Relaxed structures: Ag(111) on BeO(10−10) (wurtzite structure)

The metal film is strained to fit the substrate, and the learned potential PET-MAD placed it. DFT then relaxed the substrate's upper half and the film's two nearest planes, with the rest of the film rigid.

The substrate's slab alone (64 Be and 64 O atoms), relaxed in r2SCAN+rVV10:
128
Lattice="2.6867 8.7249 0 -10.7467 0 0 0 0 28.2567" pbc="T T F"
O -8.061 2.053 5.5
O -5.374 2.053 5.5
O -2.688 2.053 5.5
O -0.001 2.053 5.5
O -8.061 6.415 5.5
O -5.374 6.415 5.5
O -2.688 6.415 5.5
O -0.001 6.415 5.5
Be -8.06 3.52 5.75
Be -5.374 3.52 5.75
Be -2.687 3.52 5.75
Be -0.001 3.52 5.75
Be -8.06 7.883 5.75
Be -5.374 7.883 5.75
Be -2.687 7.883 5.75
Be 0 7.883 5.75
Be -9.404 1.495 6.079
Be -6.717 1.495 6.079
Be -4.031 1.495 6.079
Be -1.344 1.495 6.079
Be -6.717 5.857 6.079
Be -4.031 5.857 6.079
Be -1.344 5.857 6.079
Be 1.343 5.857 6.079
O -9.404 4.211 6.15
O -6.718 4.211 6.15
O -4.031 4.211 6.15
O -1.344 4.211 6.15
O -6.718 8.573 6.15
O -4.031 8.573 6.15
O -1.344 8.573 6.15
O 1.342 8.573 6.15
Be -9.404 0.046 7.84
Be -6.717 0.046 7.84
Be -4.03 0.046 7.84
Be -1.344 0.046 7.84
O -9.403 1.653 7.819
O -6.717 1.653 7.819
O -4.03 1.653 7.819
O -1.343 1.653 7.819
Be -6.717 4.408 7.84
Be -4.03 4.408 7.84
Be -1.344 4.408 7.84
Be 1.343 4.408 7.84
O -6.717 6.016 7.819
O -4.03 6.016 7.819
O -1.343 6.016 7.819
O 1.343 6.016 7.819
Be -8.06 2.186 8.544
Be -5.373 2.186 8.544
Be -2.687 2.186 8.544
Be 0 2.186 8.544
O -8.06 3.834 8.544
O -5.373 3.834 8.544
O -2.687 3.834 8.544
O 0 3.834 8.544
Be -8.06 6.549 8.544
Be -5.373 6.549 8.544
Be -2.687 6.549 8.544
Be 0 6.549 8.544
O -8.06 8.196 8.544
O -5.373 8.196 8.544
O -2.687 8.196 8.544
O 0 8.196 8.544
Be -8.063 0.004 10.136
Be -5.376 0.004 10.136
Be -2.689 0.004 10.136
Be -0.003 0.004 10.136
O -8.063 1.651 10.136
O -5.376 1.651 10.136
O -2.689 1.651 10.136
O -0.003 1.651 10.136
Be -8.063 4.367 10.136
Be -5.376 4.367 10.136
Be -2.689 4.367 10.136
Be -0.003 4.367 10.136
O -8.063 6.013 10.136
O -5.376 6.013 10.136
O -2.689 6.013 10.136
O -0.003 6.013 10.136
Be -9.406 2.225 10.828
Be -6.72 2.225 10.828
Be -4.033 2.225 10.828
Be -1.346 2.225 10.828
O -9.406 3.831 10.845
O -6.719 3.831 10.845
O -4.033 3.831 10.845
O -1.346 3.831 10.845
Be -6.72 6.587 10.828
Be -4.033 6.587 10.828
Be -1.346 6.587 10.828
Be 1.341 6.587 10.828
O -6.719 8.193 10.845
O -4.033 8.193 10.845
O -1.346 8.193 10.845
O 1.341 8.193 10.845
O -9.407 2.026 12.523
O -6.72 2.026 12.523
O -4.034 2.026 12.523
O -1.347 2.026 12.523
O -6.72 6.389 12.523
O -4.034 6.389 12.523
O -1.347 6.389 12.523
O 1.34 6.389 12.523
Be -9.407 3.671 12.6
Be -6.721 3.671 12.6
Be -4.034 3.671 12.6
Be -1.347 3.671 12.6
Be -6.721 8.033 12.6
Be -4.034 8.033 12.6
Be -1.347 8.033 12.6
Be 1.34 8.033 12.6
Be -8.064 1.335 12.916
Be -5.377 1.335 12.916
Be -2.691 1.335 12.916
Be -0.004 1.335 12.916
Be -8.064 5.698 12.916
Be -5.377 5.698 12.916
Be -2.691 5.698 12.916
Be -0.004 5.698 12.916
O -8.064 4.232 13.167
O -5.377 4.232 13.167
O -2.691 4.232 13.167
O -0.004 4.232 13.167
O -8.064 8.594 13.167
O -5.377 8.594 13.167
O -2.691 8.594 13.167
O -0.004 8.594 13.167

The strained film alone (48 Ag atoms), relaxed in r2SCAN+rVV10:
48
Lattice="2.6867 8.7249 0 -10.7467 0 0 0 0 28.2567" pbc="T T F"
Ag -0.973 0.071 15.578
Ag -8.81 0.798 15.578
Ag -5.899 1.525 15.578
Ag -2.988 2.252 15.578
Ag -0.078 2.98 15.578
Ag -7.914 3.707 15.578
Ag -5.003 4.434 15.578
Ag -2.093 5.161 15.578
Ag 0.818 5.888 15.578
Ag -7.018 6.615 15.578
Ag -4.108 7.342 15.578
Ag -1.197 8.069 15.578
Ag -7.134 0.32 17.834
Ag -4.224 1.047 17.834
Ag -1.313 1.774 17.834
Ag -9.149 2.501 17.834
Ag -6.239 3.228 17.834
Ag -3.328 3.955 17.834
Ag -0.418 4.682 17.834
Ag -8.254 5.409 17.834
Ag -5.343 6.136 17.834
Ag -2.433 6.863 17.834
Ag 0.478 7.59 17.834
Ag -7.358 8.318 17.834
Ag -2.539 0.575 20.091
Ag 0.371 1.302 20.091
Ag -7.465 2.029 20.091
Ag -4.554 2.756 20.091
Ag -1.644 3.483 20.091
Ag 1.267 4.21 20.091
Ag -6.569 4.937 20.091
Ag -3.659 5.664 20.091
Ag -0.748 6.391 20.091
Ag 2.163 7.118 20.091
Ag -5.674 7.845 20.091
Ag -2.763 8.572 20.091
Ag -0.897 0.09 22.444
Ag -8.733 0.817 22.444
Ag -5.823 1.544 22.444
Ag -2.912 2.271 22.444
Ag -0.002 2.998 22.444
Ag -7.838 3.725 22.444
Ag -4.927 4.452 22.444
Ag -2.017 5.179 22.444
Ag 0.894 5.906 22.444
Ag -6.942 6.633 22.444
Ag -4.032 7.361 22.444
Ag -1.121 8.088 22.444
